Relaxed surfaces of TiKTe2 (R-3m)

Miller indices refer to the conventional cell with roughly a = 4.1 Å, c = 24.2 Å. A slab's termination, or an adsorbate's site, needn't be the most stable one. Unless it was free, the lattice is the bulk crystal's, which may come from another functional.

A (10-14) slab (8 K, 16 Te and 8 Ti atoms), relaxed in r2SCAN+rVV10:
32
Lattice="4.1211 0 0 0 18.7531 0 0 0 25.241" pbc="T T F"
Te 0 3.569 7.637
Te 0 12.945 7.637
K 2.061 0.675 7.714
K 2.061 10.052 7.714
Te 0 7.253 8.158
Te 0 16.63 8.158
Ti 2.061 5.325 8.446
Ti 2.061 14.702 8.446
K 0 2.441 10.865
K 0 11.818 10.865
Ti 0 7.162 10.981
Ti 0 16.539 10.981
Te 2.061 5.196 11.118
Te 2.061 14.572 11.118
Te 2.061 9.096 11.274
Te 2.061 18.472 11.274
Te 0 7.206 13.967
Te 0 16.582 13.967
Te 0 1.729 14.123
Te 0 11.106 14.123
Ti 2.061 9.139 14.26
Ti 2.061 18.516 14.26
K 2.061 4.484 14.376
K 2.061 13.86 14.376
Ti 0 1.599 16.795
Ti 0 10.976 16.795
Te 2.061 9.048 17.084
Te 2.061 18.425 17.084
K 0 6.25 17.527
K 0 15.626 17.527
Te 2.061 3.356 17.604
Te 2.061 12.733 17.604

A (1 0 -1 10) slab (12 K, 24 Te and 12 Ti atoms), relaxed in r2SCAN+rVV10:
48
Lattice="4.1211 0 0 0 28.7613 0 0 0 26.8483" pbc="T T F"
K 0 14.001 7.51
K 0 28.382 7.51
Te 0 10.673 7.842
Te 0 25.054 7.842
Te 0 7.091 8.801
Te 0 21.472 8.801
Ti 2.061 9.043 8.881
Ti 2.061 23.424 8.881
Te 2.061 13.584 10.044
Te 2.061 27.964 10.044
K 2.061 4.598 10.175
K 2.061 18.978 10.175
Ti 0 11.632 10.488
Ti 0 26.013 10.488
Te 2.061 9.927 11.416
Te 2.061 24.307 11.416
Te 0 2.214 11.596
Te 0 16.595 11.596
K 0 7.34 12.229
K 0 21.721 12.229
Ti 2.061 0.578 12.631
Ti 2.061 14.959 12.631
Te 0 13.025 13.121
Te 0 27.406 13.121
Te 2.061 5.071 13.727
Te 2.061 19.452 13.727
Ti 0 3.138 14.217
Ti 0 17.518 14.217
K 2.061 10.756 14.62
K 2.061 25.137 14.62
Te 2.061 1.502 15.252
Te 2.061 15.882 15.252
Te 0 8.17 15.433
Te 0 22.551 15.433
Ti 2.061 6.465 16.36
Ti 2.061 20.845 16.36
K 0 13.499 16.673
K 0 27.88 16.673
Te 0 4.513 16.804
Te 0 18.894 16.804
Ti 0 9.054 17.967
Te 2.061 11.006 18.047
Ti 0 23.434 17.967
Te 2.061 25.386 18.047
Te 2.061 7.423 19.007
Te 2.061 21.804 19.007
K 2.061 4.096 19.338
K 2.061 18.476 19.338

A (1 0 -1 10) slab (18 K, 36 Te and 18 Ti atoms), relaxed in r2SCAN+rVV10:
72
Lattice="4.1211 0 0 0 28.7613 0 0 0 32.8636" pbc="T T F"
K 0 13.9 7.325
K 0 28.281 7.325
Te 0 10.585 7.728
Te 0 24.965 7.728
Ti 2.061 8.993 8.831
Ti 2.061 23.373 8.831
Te 0 7.061 8.915
Te 0 21.441 8.915
Te 2.061 13.572 9.877
Te 2.061 27.953 9.877
K 2.061 4.619 10.237
K 2.061 19 10.237
Ti 0 11.614 10.354
Ti 0 25.995 10.354
Te 2.061 9.937 11.322
Te 2.061 24.318 11.322
Te 0 2.23 11.596
Te 0 16.611 11.596
Ti 2.061 0.512 12.465
K 0 7.465 12.462
Ti 2.061 14.893 12.465
K 0 21.846 12.462
Te 0 12.957 12.978
Te 0 27.337 12.978
Te 2.061 5.127 13.765
Te 2.061 19.508 13.765
Ti 0 3.211 14.254
Ti 0 17.592 14.254
K 2.061 10.594 14.531
K 2.061 24.974 14.531
Te 2.061 1.436 15.053
Te 2.061 15.817 15.053
Te 0 8.184 15.883
Te 0 22.565 15.883
Ti 2.061 6.287 16.432
K 0 13.477 16.432
Ti 2.061 20.667 16.432
K 0 27.858 16.432
Te 0 4.389 16.981
Te 0 18.77 16.981
Te 2.061 11.137 17.81
Te 2.061 25.518 17.81
K 2.061 1.98 18.333
K 2.061 16.36 18.333
Ti 0 9.362 18.609
Ti 0 23.743 18.609
Te 2.061 7.446 19.099
Te 2.061 21.827 19.099
Te 0 13.998 19.885
Te 0 28.378 19.885
K 0 5.108 20.402
Ti 2.061 12.061 20.399
K 0 19.489 20.402
Ti 2.061 26.442 20.399
Te 0 10.343 21.268
Te 0 24.724 21.268
Te 2.061 2.636 21.541
Te 2.061 17.017 21.541
Ti 0 0.959 22.51
Ti 0 15.34 22.51
K 2.061 7.954 22.626
K 2.061 22.335 22.626
Te 2.061 13.382 22.987
Te 2.061 27.762 22.987
Te 0 5.513 23.949
Te 0 19.893 23.949
Ti 2.061 3.581 24.033
Ti 2.061 17.961 24.033
Te 0 1.989 25.136
Te 0 16.369 25.136
K 0 13.054 25.539
K 0 27.435 25.539

A (12-38) slab (18 K, 36 Te and 18 Ti atoms), relaxed in r2SCAN+rVV10:
72
Lattice="10.9034 0 0 -4.6729 17.6878 0 0 0 27.5182" pbc="T T F"
Te 6.361 2.131 7.872
Te -1.427 10.975 7.872
K -0.783 7.555 8.333
K 2.332 16.399 8.333
Te 2.544 1.209 9.012
Te 5.66 10.053 9.012
Ti 8.411 2.526 9.518
Ti 0.623 11.37 9.518
Te -0.317 4.085 9.568
Te 2.798 12.929 9.568
K 6.077 6.775 9.802
K -1.712 15.619 9.802
Te 9.411 0.206 10.27
Ti 4.886 1.936 10.281
Te 1.623 9.05 10.27
Ti 8.002 10.78 10.281
Ti 0.798 1.743 11.089
Ti 3.913 10.587 11.089
K 2.181 5.938 11.246
K 5.296 14.782 11.246
Te 6.861 3.623 11.341
Te -0.927 12.467 11.341
Te 8.622 8.484 11.502
Te 0.834 17.327 11.502
Te 3.141 2.913 12.302
Te 6.256 11.757 12.302
Ti 7.721 1.155 12.445
Ti -0.067 9.999 12.445
K 9.422 5.447 12.552
K 1.634 14.291 12.552
Te 4.659 8.204 12.651
Te -3.129 17.048 12.651
Te 10.15 2.275 13.514
Te 2.362 11.119 13.514
Ti 3.894 0.549 13.759
K 5.452 4.971 13.759
Ti 7.009 9.393 13.759
K -2.336 13.815 13.759
Te 0.753 7.666 14.005
Te 3.869 16.51 14.005
Te 6.244 1.737 14.867
Te -1.544 10.581 14.867
K 1.482 4.495 14.966
K 4.597 13.339 14.966
Ti 3.183 8.786 15.073
Ti -4.606 17.63 15.073
Te 7.763 7.028 15.216
Te -0.026 15.872 15.216
Te 2.281 1.458 16.016
Te 5.396 10.302 16.016
Te 4.042 6.318 16.177
Te -3.746 15.162 16.177
K 8.723 4.003 16.272
K 0.934 12.847 16.272
Ti -0.798 8.198 16.429
Ti 2.318 17.042 16.429
Te 9.28 0.891 17.248
Ti 6.017 8.006 17.237
Te 1.492 9.735 17.248
Ti -1.771 16.85 17.237
K 4.827 3.166 17.716
K -2.961 12.01 17.716
Te 0.317 5.856 17.951
Ti 2.492 7.415 18
Te 3.432 14.7 17.951
Ti 5.608 16.259 18
Te 8.359 8.732 18.506
Te 0.571 17.576 18.506
K 0.783 2.386 19.185
K 3.898 11.23 19.185
Te 4.543 7.811 19.646
Te -3.245 16.655 19.646

A (11-23) slab (12 K, 24 Te and 12 Ti atoms, net moment 0.1 μB), relaxed in r2SCAN+rVV10 with the first 18 atoms held:
48
Lattice="7.138 0 0 -2.3793 16.6758 0 0 0 27.5398" pbc="T T F"
K 4.759 2.896 11.773
K 3.569 11.234 11.773
Te 0 5.288 12.383
Te -1.19 13.626 12.383
Ti 2.379 6.81 12.772
Ti 1.19 15.148 12.772
Te 4.759 8.333 13.16
Te 3.569 16.671 13.16
K 1.19 2.387 13.77
K 0 10.725 13.77
Te 3.569 4.779 14.38
Te 2.379 13.117 14.38
Ti 5.948 6.301 14.768
Ti 4.759 14.639 14.768
Te 1.19 7.823 15.157
Te 0 16.161 15.157
K 4.759 1.877 15.767
K 3.569 10.215 15.767
K 3.293 13.635 7.269
Te -0.783 14.815 8.204
Te -0.051 7.035 8.269
Te 3.426 10.042 8.336
Te 5.678 0.765 8.88
K -0.128 11.327 9.037
K 0.97 3.673 9.167
Ti 2.173 7.973 9.313
Ti 1.195 15.985 9.507
Te 3.649 5.948 10.294
Te 2.441 13.937 10.54
Ti 4.831 15.628 10.693
Ti -0.98 7.266 10.893
Te 2.246 0.67 11.293
Te 1.099 9.007 11.446
Te 0.091 4.105 16.094
Te -1.056 12.441 16.247
Ti 2.169 5.846 16.647
Ti 1.118 14.159 16.847
Te 3.507 15.85 16.999
Te 4.678 7.163 17.245
Ti 4.753 13.802 18.033
Ti 6.154 5.139 18.227
K 0.219 9.439 18.372
K 1.317 1.785 18.503
Te 2.65 12.346 18.66
Te 4.901 3.069 19.204
Te 1.24 6.076 19.271
Te -0.407 14.973 19.336
K 2.655 16.152 20.27

A (22-43) slab (12 K, 24 Te and 12 Ti atoms), relaxed in r2SCAN+rVV10 with the first 18 atoms held:
48
Lattice="7.138 0 0 1.1897 16.2894 0 0 0 27.5117" pbc="T T F"
Te 4.759 9.052 11.556
K 7.138 11.5 11.868
Te 2.379 13.949 12.18
Ti 4.759 15.507 12.379
Te 5.948 0.777 12.578
K 1.19 3.225 12.89
Te 3.569 5.674 13.202
Ti 5.948 7.232 13.401
Te 1.19 8.791 13.6
K 3.569 11.24 13.912
Te 5.948 13.688 14.224
Ti 1.19 15.247 14.423
Te 2.379 0.516 14.622
K 4.759 2.965 14.934
Te 7.138 5.413 15.246
Ti 2.379 6.972 15.445
Te 4.759 8.53 15.644
K 7.138 10.979 15.956
K 7.286 14.319 6.63
Te 3.603 14.731 7.105
Te 5.964 1.11 8.288
K 1.233 3.962 8.346
Te 3.902 6.333 8.821
Ti 4.991 15.979 8.907
Te 0.957 9.098 9.224
K 3.408 11.766 9.322
Ti 6.025 7.561 9.853
Te 6.026 13.972 10.232
Te 2.227 1.073 10.529
Ti 8.126 15.802 10.452
K 4.737 3.496 10.651
Te 7.28 5.735 11.235
Ti 2.458 7.45 11.198
Te 2.526 13.306 16.119
Te 5.871 0.434 16.588
Ti 4.891 14.939 16.562
Te 3.745 5.043 17.125
K 1.268 2.598 17.333
Ti 6.13 6.716 17.542
Te 1.166 8.529 17.575
Ti 1.185 14.786 17.81
Te 6.265 13.284 18.494
K 3.742 10.789 18.619
Ti 2.418 6.6 18.764
Te 3.311 15.873 18.891
Te 0.443 5.107 19.628
Te 4.525 7.603 19.936
K 4.429 4.058 20.451

A (12-32) slab (16 K, 32 Te and 16 Ti atoms), relaxed in r2SCAN+rVV10 with the first 28 atoms held:
64
Lattice="10.9034 0 0 1.5576 16.2584 0 0 0 26.1861" pbc="T T F"
K 4.673 3.915 11.082
Ti 2.336 7.98 11.082
K 10.903 12.045 11.082
Ti 8.567 16.109 11.082
Te 9.346 1.363 11.703
Te 4.673 9.492 11.703
Te 7.009 6.319 11.802
Te 2.336 14.448 11.802
K 0.779 3.766 12.423
Ti 9.346 7.831 12.423
K 7.009 11.895 12.423
Ti 4.673 15.96 12.423
Te 5.452 1.213 13.043
Te 11.682 9.342 13.043
Te 3.115 6.17 13.143
Te 9.346 14.299 13.143
K 7.788 3.617 13.763
Ti 5.452 7.682 13.763
K 3.115 11.746 13.763
Ti 11.682 15.811 13.763
Te 1.558 1.064 14.384
Te 7.788 9.193 14.384
Te 10.125 6.021 14.483
Te 5.452 14.15 14.483
K 3.894 3.468 15.104
Ti 1.558 7.532 15.104
K 10.125 11.597 15.104
Ti 7.788 15.661 15.104
K 3.165 3.704 7.608
Te 7.91 7.426 7.58
K 9.395 11.833 7.608
Te 3.237 15.555 7.58
Te 5.871 1.581 8.732
Te 1.199 9.71 8.732
Ti 3.689 0.127 9.097
Te 3.989 6.772 9.103
Ti 9.92 8.257 9.097
Te 10.22 14.901 9.103
K 8.347 4.146 9.207
K 3.674 12.275 9.207
Ti 6.342 8.015 9.879
Ti 1.669 16.145 9.879
Te 2.174 1.707 10.534
Te 10.902 6.306 10.541
Te 8.404 9.836 10.534
Te 6.229 14.435 10.541
Te 8.568 1.077 15.645
Te 3.895 9.206 15.645
Te 6.393 5.676 15.652
Te 1.72 13.805 15.652
Ti 8.456 7.497 16.307
Ti 3.783 15.626 16.307
K 11.123 3.237 16.979
K 6.45 11.366 16.979
Te 4.578 0.611 17.084
Ti 4.878 7.256 17.089
Te 10.808 8.74 17.084
Ti 11.108 15.385 17.089
Te 2.696 5.802 17.454
Te 8.926 13.932 17.454
K 5.402 3.679 18.578
Te 6.887 8.087 18.606
K 11.633 11.808 18.578
Te 2.214 16.216 18.606
